Relaxed crystal structures

Ba3Au4Sn4 (Immm), relaxed in r2SCAN:
{"group": "Immm", "cell": {"a": 4.784, "b": 4.784, "c": 28.102}, "sites": [["Ba", "2a", 0, 0, 0], ["Ba", "4j", 0.5, 0, 0.3526], ["Au", "4i", 0, 0, 0.4497], ["Au", "4j", 0.5, 0, 0.1954], ["Sn", "4i", 0, 0, 0.2503], ["Sn", "4j", 0.5, 0, 0.0974]]}

Ba2Ga3Sn (P3m1), relaxed in r2SCAN:
{"group": "P3m1", "cell": {"a": 4.51, "c": 10.374}, "sites": [["Ba", "1a", 0, 0, 0.24], ["Ba", "1a", 0, 0, 0.7563], ["Ga", "1b", "1/3", "2/3", 0.0011], ["Ga", "1c", "2/3", "1/3", -0.006], ["Ga", "1b", "1/3", "2/3", 0.4573], ["Sn", "1c", "2/3", "1/3", 0.5175]]}

Ba2Ga3Sn (Pmm2), relaxed in r2SCAN:
{"group": "Pmm2", "cell": {"a": 4.505, "b": 5.171, "c": 7.824}, "sites": [["Ba", "1a", 0, 0, 0], ["Ba", "1c", 0.5, 0, 0.4951], ["Ga", "1b", 0, 0.5, 0.3261], ["Ga", "1b", 0, 0.5, 0.6453], ["Ga", "1d", 0.5, 0.5, 0.18], ["Sn", "1d", 0.5, 0.5, 0.8324]]}

Ba2PdSn6 (P-3m1), relaxed in r2SCAN:
{"group": "P-3m1", "cell": {"a": 7.037, "c": 6.126}, "sites": [["Ba", "2d", "1/3", "2/3", 0.168], ["Pd", "1a", 0, 0, 0], ["Sn", "6i", 0.1623, 0.8377, 0.685]]}

Ba2PdSn6 (Amm2), relaxed in r2SCAN:
{"group": "Amm2", "cell": {"a": 4.659, "b": 4.56, "c": 26.373}, "sites": [["Ba", "2b", 0.5, 0, 0.168], ["Ba", "2b", 0.5, 0, 0.8409], ["Pd", "2a", 0, 0, 0.3945], ["Sn", "2a", 0, 0, 0.2905], ["Sn", "2a", 0, 0, 0.7259], ["Sn", "2a", 0, 0, 0.0589], ["Sn", "2a", 0, 0, 0.9502], ["Sn", "2b", 0.5, 0, 0.4489], ["Sn", "2b", 0.5, 0, 0.5575]]}
